Relaxed structures from a DFT study of Cd on Zn's site at the coherent twin boundary on (111) in ZnTe (F-43m)

They can include metastable forms and reference structures, such as a clean host or a free molecule. Learned potentials proposed many of the starting structures, and made any amorphous part.

A guest at one site (CdTe120Zn119), relaxed in r2SCAN:
240
Lattice="12.9704 -7.4884 0 0 14.9769 0 0 0 35.3345" pbc="T T T"
Te 6.486 -3.745 2.626
Te 10.809 -3.745 2.627
Te 0 0 2.628
Te 4.323 0 2.627
Te 8.647 0 2.621
Te 2.161 3.744 2.627
Te 6.485 3.744 2.626
Te 10.809 3.744 2.627
Te 0 7.489 2.626
Te 4.323 7.488 2.621
Te 8.647 7.488 2.627
Te 2.162 11.233 2.627
Zn 8.647 -4.992 3.508
Zn 2.161 -1.248 3.51
Zn 6.487 -1.247 3.504
Zn 10.807 -1.247 3.504
Zn 0 2.496 3.51
Zn 4.323 2.496 3.508
Zn 8.647 2.494 3.504
Zn 2.163 6.242 3.504
Zn 6.483 6.241 3.504
Zn 10.809 6.24 3.51
Zn 0 9.985 3.508
Zn 4.324 9.983 3.504
Te 6.49 -1.247 6.149
Te 10.805 -1.244 6.149
Te 8.645 2.491 6.149
Te 2.165 6.244 6.149
Te 6.48 6.241 6.149
Te 4.325 9.98 6.149
Te 8.647 -4.993 6.154
Te 2.163 -1.249 6.156
Te 0 2.498 6.156
Te 4.323 2.496 6.154
Te 10.807 6.239 6.156
Te 0 9.985 6.154
Zn 10.808 -6.24 7.043
Zn 4.331 -2.501 7.026
Zn 8.649 -2.497 7.042
Zn 2.162 1.249 7.043
Zn 6.484 1.247 7.042
Zn 10.808 1.25 7.042
Zn 0 5.002 7.026
Zn 4.322 4.992 7.042
Zn 8.639 4.988 7.026
Zn 2.162 8.738 7.042
Zn 6.487 8.735 7.042
Zn 0 12.48 7.043
Te 10.809 -6.241 9.7
Te 4.343 -2.508 9.678
Te 8.652 -2.498 9.699
Te 2.16 1.247 9.7
Te 6.481 1.244 9.699
Te 10.807 1.253 9.699
Te 0 5.015 9.678
Te 4.318 4.991 9.699
Te 8.627 4.981 9.678
Te 2.163 8.742 9.699
Te 6.489 8.732 9.699
Te 0 12.482 9.7
Zn 8.648 -4.993 10.589
Zn 2.183 -1.261 10.554
Zn 6.49 -1.251 10.586
Zn 10.808 -1.242 10.586
Zn 0 2.521 10.554
Zn 4.321 2.495 10.589
Zn 8.641 2.493 10.586
Zn 2.161 6.246 10.586
Zn 6.479 6.237 10.586
Zn 10.786 6.228 10.554
Zn 0 9.986 10.589
Zn 4.328 9.981 10.586
Te 8.651 -4.995 13.236
Te 2.279 -1.316 13.187
Te 6.508 -1.258 13.233
Te 10.805 -1.224 13.233
Te 4.319 2.494 13.236
Te 8.627 2.481 13.233
Te 0 2.632 13.187
Te 6.462 6.231 13.233
Te 10.691 6.172 13.187
Te 2.165 6.265 13.233
Te 0 9.989 13.236
Te 4.343 9.969 13.233
Zn 6.492 -3.748 14.122
Zn 10.789 -3.71 14.122
Cd 0 0 14.124
Zn 4.363 -0.001 14.122
Zn 8.647 0 14.125
Zn 6.478 3.74 14.122
Zn 10.788 3.71 14.122
Zn 2.18 3.779 14.122
Zn 0 7.496 14.122
Zn 4.323 7.488 14.125
Zn 8.607 7.487 14.122
Zn 2.182 11.199 14.122
Te 6.485 -3.745 16.77
Te 10.807 -3.744 16.77
Te 4.324 0.001 16.77
Te 8.647 0 16.772
Te 2.163 3.745 16.77
Te 6.485 3.744 16.77
Te 10.809 3.743 16.77
Te 0 7.489 16.77
Te 4.323 7.488 16.772
Te 8.646 7.489 16.77
Te 2.161 11.231 16.77
Te 0 0 16.919
Zn 10.786 -6.228 17.69
Zn 4.323 -2.497 17.653
Zn 8.646 -2.496 17.655
Zn 6.485 1.248 17.655
Zn 10.808 1.248 17.655
Zn 2.184 1.261 17.69
Zn 0 4.992 17.653
Zn 4.323 4.992 17.655
Zn 8.646 4.992 17.653
Zn 2.161 8.736 17.655
Zn 6.485 8.736 17.655
Zn 0 12.455 17.69
Te 10.796 -6.233 20.331
Te 4.323 -2.496 20.301
Te 8.644 -2.496 20.303
Te 6.487 1.25 20.303
Te 10.809 1.245 20.303
Te 2.174 1.255 20.331
Te 0 4.991 20.301
Te 4.326 4.993 20.303
Te 8.647 4.992 20.301
Te 2.161 8.734 20.303
Te 6.483 8.738 20.303
Te 0 12.466 20.331
Zn 8.635 -4.986 21.201
Zn 10.808 -1.251 21.185
Zn 2.163 -1.25 21.191
Zn 6.484 -1.246 21.185
Zn 0 2.498 21.191
Zn 4.335 2.503 21.201
Zn 8.649 2.496 21.185
Zn 2.162 6.238 21.185
Zn 6.486 6.242 21.185
Zn 10.806 6.239 21.191
Zn 0 9.971 21.201
Zn 4.321 9.985 21.185
Te 8.642 -4.99 23.843
Te 2.163 -1.249 23.837
Te 6.484 -1.247 23.832
Te 10.808 -1.249 23.832
Te 0 2.497 23.837
Te 4.328 2.499 23.843
Te 8.648 2.496 23.832
Te 2.162 6.239 23.832
Te 6.486 6.241 23.832
Te 10.807 6.239 23.837
Te 0 9.978 23.843
Te 4.322 9.985 23.832
Zn 6.48 -3.742 24.724
Zn 10.807 -3.744 24.722
Zn 0 0 24.721
Zn 4.324 0 24.722
Zn 8.647 0 24.719
Zn 2.162 3.745 24.722
Zn 6.49 3.747 24.724
Zn 10.808 3.743 24.722
Zn 0 7.482 24.724
Zn 4.323 7.488 24.719
Zn 8.646 7.489 24.722
Zn 2.162 11.231 24.722
Te 6.483 -3.743 27.379
Te 10.808 -3.744 27.378
Te 0 0 27.377
Te 4.324 0 27.378
Te 8.647 0 27.375
Te 2.162 3.744 27.378
Te 6.487 3.745 27.379
Te 10.809 3.744 27.378
Te 0 7.486 27.379
Te 4.323 7.488 27.375
Te 8.647 7.488 27.378
Te 2.162 11.232 27.378
Zn 8.646 -4.992 28.262
Zn 2.162 -1.248 28.263
Zn 6.486 -1.247 28.263
Zn 10.808 -1.248 28.263
Zn 0 2.496 28.263
Zn 4.324 2.497 28.262
Zn 8.648 2.495 28.263
Zn 2.163 6.24 28.263
Zn 6.485 6.241 28.263
Zn 10.809 6.24 28.263
Zn 0 9.984 28.262
Zn 4.323 9.984 28.263
Te 8.647 -4.993 30.906
Te 2.162 -1.248 30.907
Te 6.485 -1.248 30.907
Te 10.808 -1.248 30.907
Te 0 2.496 30.907
Te 4.323 2.496 30.906
Te 8.647 2.496 30.907
Te 2.162 6.24 30.907
Te 6.485 6.24 30.907
Te 10.809 6.24 30.907
Te 0 9.985 30.906
Te 4.323 9.984 30.907
Zn 10.809 -6.24 31.788
Zn 4.324 -2.496 31.788
Zn 8.647 -2.497 31.787
Zn 2.162 1.248 31.788
Zn 6.485 1.248 31.787
Zn 10.809 1.248 31.787
Zn 0 4.992 31.788
Zn 4.323 4.992 31.787
Zn 8.647 4.992 31.788
Zn 2.161 8.737 31.787
Zn 6.486 8.737 31.787
Zn 0 12.481 31.788
Te 10.809 -6.241 34.434
Te 4.323 -2.496 34.434
Te 8.647 -2.497 34.433
Te 2.161 1.248 34.434
Te 6.484 1.248 34.433
Te 10.809 1.249 34.433
Te 0 4.992 34.434
Te 4.323 4.991 34.433
Te 8.647 4.992 34.434
Te 2.161 8.737 34.433
Te 6.486 8.736 34.433
Te 0 12.481 34.434
Zn 6.485 -3.744 35.314
Zn 10.809 -3.745 35.315
Zn 0 0 35.316
Zn 4.323 0 35.315
Zn 8.647 0 35.31
Zn 2.161 3.744 35.315
Zn 6.485 3.744 35.314
Zn 10.809 3.744 35.315
Zn 0 7.489 35.314
Zn 4.323 7.488 35.31
Zn 8.647 7.488 35.315
Zn 2.162 11.233 35.315

A guest at one site (CdTe120Zn119), relaxed in r2SCAN:
240
Lattice="12.9704 -7.4884 0 0 14.9769 0 0 0 35.3345" pbc="T T T"
Te 6.485 -3.744 2.632
Te 10.809 -3.743 2.633
Te 4.325 -0.001 2.633
Te 8.647 0 2.635
Te 2.162 3.745 2.633
Te 6.486 3.744 2.632
Te 10.808 3.744 2.633
Te 0 7.488 2.632
Te 4.324 7.488 2.635
Te 8.646 7.488 2.633
Te 2.163 11.232 2.633
Te 0 0 2.78
Zn 8.647 -4.992 3.516
Zn 6.486 -1.248 3.518
Zn 10.809 -1.248 3.518
Zn 4.324 2.496 3.516
Zn 8.647 2.496 3.518
Zn 2.162 6.241 3.518
Zn 6.485 6.24 3.518
Zn 0 9.984 3.516
Zn 4.324 9.985 3.518
Zn 2.184 -1.261 3.551
Zn 0 2.522 3.551
Zn 10.786 6.228 3.551
Te 8.648 -4.993 6.164
Te 2.174 -1.255 6.192
Te 6.487 -1.25 6.165
Te 10.81 -1.246 6.165
Te 0 2.511 6.192
Te 4.323 2.496 6.164
Te 8.645 2.496 6.165
Te 2.161 6.243 6.165
Te 6.484 6.238 6.165
Te 10.796 6.233 6.192
Te 0 9.985 6.164
Te 4.326 9.984 6.165
Zn 10.807 -6.239 7.058
Zn 4.335 -2.503 7.068
Zn 8.65 -2.496 7.052
Zn 2.164 1.249 7.058
Zn 6.484 1.246 7.052
Zn 10.808 1.25 7.052
Zn 0 5.005 7.068
Zn 4.321 4.993 7.052
Zn 8.636 4.986 7.068
Zn 2.163 8.739 7.052
Zn 6.486 8.734 7.052
Zn 0 12.479 7.058
Te 10.808 -6.24 9.714
Te 4.328 -2.499 9.721
Te 8.648 -2.496 9.709
Te 2.162 1.248 9.714
Te 6.484 1.247 9.709
Te 10.808 1.249 9.709
Te 0 4.997 9.721
Te 4.322 4.992 9.709
Te 8.643 4.99 9.721
Te 2.162 8.738 9.709
Te 6.486 8.735 9.709
Te 0 12.48 9.714
Zn 8.646 -4.992 10.597
Zn 2.163 -1.249 10.598
Zn 6.489 -1.248 10.599
Zn 10.806 -1.245 10.599
Zn 0 2.497 10.598
Zn 4.324 2.497 10.597
Zn 8.645 2.493 10.599
Zn 2.164 6.243 10.599
Zn 6.481 6.241 10.599
Zn 10.807 6.24 10.598
Zn 0 9.983 10.597
Zn 4.325 9.981 10.599
Te 8.646 -4.992 13.242
Te 2.162 -1.248 13.242
Te 6.487 -1.248 13.243
Te 10.808 -1.247 13.243
Te 0 2.496 13.242
Te 4.324 2.496 13.242
Te 8.647 2.495 13.243
Te 2.163 6.241 13.243
Te 6.484 6.241 13.243
Te 10.809 6.24 13.242
Te 0 9.984 13.242
Te 4.324 9.983 13.243
Zn 6.485 -3.744 14.123
Zn 10.808 -3.744 14.122
Zn 0 0 14.123
Zn 4.324 0 14.122
Zn 8.647 0 14.126
Zn 2.162 3.744 14.122
Zn 6.486 3.744 14.123
Zn 10.809 3.744 14.122
Zn 0 7.488 14.123
Zn 4.324 7.488 14.126
Zn 8.647 7.489 14.122
Zn 2.162 11.232 14.122
Te 6.485 -3.744 16.769
Te 10.809 -3.744 16.769
Te 0 0 16.769
Te 4.324 0 16.769
Te 8.647 0 16.771
Te 2.162 3.744 16.769
Te 6.486 3.744 16.769
Te 10.809 3.744 16.769
Te 0 7.488 16.769
Te 4.324 7.488 16.771
Te 8.647 7.489 16.769
Te 2.162 11.233 16.769
Zn 4.323 -2.496 17.65
Zn 8.647 -2.497 17.65
Zn 2.162 1.248 17.65
Zn 6.485 1.248 17.65
Zn 10.809 1.248 17.65
Zn 0 4.992 17.65
Zn 4.324 4.992 17.65
Zn 8.647 4.992 17.65
Zn 2.161 8.737 17.65
Zn 6.486 8.737 17.65
Zn 10.809 -6.24 17.65
Zn 0 12.481 17.65
Te 10.809 -6.24 20.296
Te 4.323 -2.496 20.296
Te 8.647 -2.497 20.296
Te 2.162 1.248 20.296
Te 6.485 1.249 20.296
Te 10.809 1.248 20.296
Te 0 4.992 20.296
Te 4.324 4.992 20.296
Te 8.647 4.992 20.296
Te 2.161 8.736 20.296
Te 6.486 8.737 20.296
Te 0 12.481 20.296
Zn 8.647 -4.992 21.178
Zn 2.162 -1.248 21.177
Zn 6.485 -1.247 21.176
Zn 10.808 -1.248 21.176
Zn 0 2.496 21.177
Zn 4.324 2.496 21.178
Zn 8.648 2.496 21.176
Zn 2.163 6.24 21.176
Zn 6.485 6.241 21.176
Zn 10.809 6.241 21.177
Zn 0 9.985 21.178
Zn 4.323 9.984 21.176
Te 8.646 -4.992 23.823
Te 2.162 -1.248 23.823
Te 6.486 -1.246 23.821
Te 10.807 -1.249 23.821
Te 0 2.496 23.823
Te 4.325 2.497 23.823
Te 8.649 2.495 23.821
Te 2.164 6.24 23.821
Te 6.485 6.242 23.821
Te 10.809 6.241 23.823
Te 0 9.983 23.823
Te 4.322 9.984 23.821
Zn 6.482 -3.742 24.705
Zn 10.809 -3.744 24.709
Zn 0 0 24.711
Zn 4.324 0 24.709
Zn 8.647 0 24.711
Zn 2.162 3.744 24.709
Zn 6.488 3.746 24.705
Zn 10.809 3.744 24.709
Zn 0 7.485 24.705
Zn 4.324 7.488 24.711
Zn 8.647 7.488 24.709
Zn 2.162 11.233 24.709
Te 6.477 -3.739 27.36
Te 10.808 -3.745 27.364
Te 0 0 27.368
Te 4.323 0.001 27.364
Te 8.647 0 27.368
Te 2.163 3.743 27.364
Te 6.494 3.749 27.359
Te 10.81 3.744 27.364
Te 0 7.479 27.359
Te 4.324 7.489 27.368
Te 8.648 7.49 27.364
Te 2.161 11.233 27.364
Zn 8.638 -4.987 28.237
Zn 4.333 2.502 28.237
Zn 0 9.974 28.237
Zn 10.808 -1.251 28.253
Zn 2.163 -1.248 28.253
Zn 6.484 -1.246 28.253
Zn 0 2.497 28.253
Zn 8.65 2.497 28.253
Zn 2.163 6.238 28.253
Zn 6.488 6.243 28.253
Zn 10.809 6.24 28.253
Zn 4.321 9.985 28.253
Te 8.628 -4.981 30.877
Te 10.808 -1.254 30.899
Te 2.161 -1.248 30.899
Te 6.481 -1.244 30.899
Te 0 2.495 30.898
Te 4.343 2.507 30.877
Te 8.652 2.498 30.899
Te 2.163 6.235 30.899
Te 6.49 6.244 30.899
Te 10.81 6.241 30.898
Te 0 9.963 30.877
Te 4.318 9.986 30.899
Zn 10.788 -6.228 31.748
Zn 2.183 1.261 31.748
Zn 0 12.456 31.748
Zn 4.322 -2.495 31.785
Zn 8.642 -2.493 31.781
Zn 10.809 1.242 31.781
Zn 6.491 1.251 31.781
Zn 0 4.99 31.785
Zn 4.329 4.995 31.781
Zn 8.649 4.993 31.785
Zn 2.162 8.73 31.781
Zn 6.48 8.74 31.781
Te 10.691 -6.172 34.383
Te 4.319 -2.494 34.434
Te 8.627 -2.481 34.429
Te 10.805 1.223 34.429
Te 2.28 1.316 34.383
Te 6.509 1.257 34.429
Te 0 4.987 34.434
Te 4.343 5.008 34.429
Te 8.652 4.995 34.434
Te 2.165 8.712 34.429
Te 6.462 8.746 34.429
Te 0 12.345 34.383
Zn 6.479 -3.74 35.319
Zn 10.788 -3.71 35.319
Cd 0 0 35.32
Zn 4.363 0.001 35.319
Zn 8.647 0 35.323
Zn 6.492 3.748 35.319
Zn 10.79 3.709 35.319
Zn 2.183 3.778 35.319
Zn 0 7.481 35.319
Zn 4.324 7.488 35.323
Zn 8.608 7.49 35.319
Zn 2.181 11.198 35.319
